Relaxed surfaces of LiNiSbO4 (P4122)

Miller indices refer to the conventional cell with roughly a = 6.1 Å, c = 8.5 Å. A slab's termination, or an adsorbate's site, needn't be the most stable one. Unless it was free, the lattice is the bulk crystal's, which may come from another functional.

A (110) slab with NH3 added as an adsorbate (H3Li8NNi8O32Sb8), relaxed in r2SCAN with the first 29 atoms held:
60
Lattice="8.5098 0 0 0 8.5492 0 0 0 22.8292" pbc="T T F"
Li 6.832 2.803 6.64
O 2.234 1.266 6.82
O 6.61 5.316 6.831
O 8.419 7.294 6.838
O 4.149 3.106 6.865
Ni 4.227 1.096 6.998
O 0.167 3.371 6.973
O 1.986 5.151 7.006
Ni 6.434 7.414 6.978
O 6.33 0.987 7.091
O 4.415 7.629 7.075
Sb 2.245 3.144 7.156
Sb 8.491 5.422 7.184
Li 1.078 0.005 7.771
Li 5.235 4.372 7.976
Sb 6.413 1.089 9.042
Sb 4.25 7.42 8.985
O 4.391 0.925 9.069
O 6.481 3.041 9.058
O 2.069 3.27 9.073
O 0.112 5.255 9.098
O 4.184 5.488 9.147
O 6.292 7.602 9.057
Ni 0.031 3.217 9.176
Ni 2.146 5.294 9.215
O 2.243 7.434 9.237
O 8.416 1.096 9.272
Li 3.219 2.161 10.159
Li 7.474 6.388 10.171
O 6.496 1.112 11.09
Ni 6.402 3.268 11.124
O 4.164 7.46 11.055
O 8.436 3.059 11.176
O 4.357 3.295 11.21
Ni 4.307 5.34 11.162
O 0.143 7.63 11.245
O 2.037 0.954 11.272
Sb 8.5 1.13 11.34
O 6.328 5.281 11.319
O 2.234 5.514 11.283
Sb 2.164 7.468 11.28
Li 0.946 4.178 12.318
Li 5.349 8.532 12.553
Sb 4.224 3.119 13.116
O 2.077 7.559 13.231
O 0.158 0.922 13.253
Ni 2.174 1.128 13.341
O 6.225 3.358 13.292
Sb 6.5 5.39 13.266
Ni 8.486 7.446 13.298
O 4.402 5.154 13.37
O 4.154 1.251 13.504
O 2.342 3.232 13.492
O 8.431 5.431 13.457
Li 2.494 5.658 13.523
O 6.499 7.288 13.514
N 6.444 5.106 15.545
H 6.692 4.139 15.724
H 5.54 5.322 15.947
H 7.151 5.718 15.935
